Relaxed surfaces of NiSiB2O6 (R-3)

Miller indices refer to the conventional cell with roughly a = 4.5 Å, c = 13.7 Å. A slab's termination, or an adsorbate's site, needn't be the most stable one. Unless it was free, the lattice is the bulk crystal's, which may come from another functional.

A (10-14) slab (8 B, 4 Ni, 24 O and 4 Si atoms, net moment 8 μB), relaxed in r2SCAN:
40
Lattice="4.4775 0 0 0 6.9419 0 0 0 23.5762" pbc="T T F"
O 3.896 5.982 7.056
O 0.912 2.564 7.252
B 4.447 0.055 7.686
O 1.386 0.235 7.764
O 3.154 3.253 7.796
B 0.059 3.369 7.933
Ni 2.321 5.26 7.929
Si 2.179 1.776 8.074
O 3.665 0.951 8.477
O 0.593 4.301 8.829
O 1.668 2.013 9.68
O 3.043 5.462 9.837
Ni 4.45 1.138 10.474
B 2.246 2.998 10.461
O 3.611 3.07 10.504
Si 0.012 4.637 10.464
O 0.875 6.204 10.463
B 2.242 6.282 10.597
O 1.448 3.83 11.19
O 2.807 0.279 11.423
O 3.909 4.941 12.154
O 0.79 1.39 12.386
B 4.474 5.88 12.979
Si 2.226 0.583 13.113
O 3.105 2.15 13.072
B 4.47 2.222 13.115
Ni 2.266 4.082 13.102
O 1.364 5.958 13.113
O 3.673 6.7 13.739
O 0.571 3.206 13.896
O 1.645 0.919 14.748
O 3.052 4.268 15.099
Si 0.06 3.444 15.502
B 2.18 1.851 15.643
Ni 4.395 6.902 15.647
O 3.562 1.967 15.78
O 0.853 4.985 15.813
B 2.269 5.165 15.89
O 1.327 2.656 16.324
O 2.82 6.18 16.52
